Relaxed crystal structures

NaLiH3 (Pm-3m), relaxed in r2SCAN:
{"group": "Pm-3m", "cell": {"a": 3.622}, "sites": [["Na", "1a", 0, 0, 0], ["Li", "1b", 0.5, 0.5, 0.5], ["H", "3c", 0, 0.5, 0.5]]}
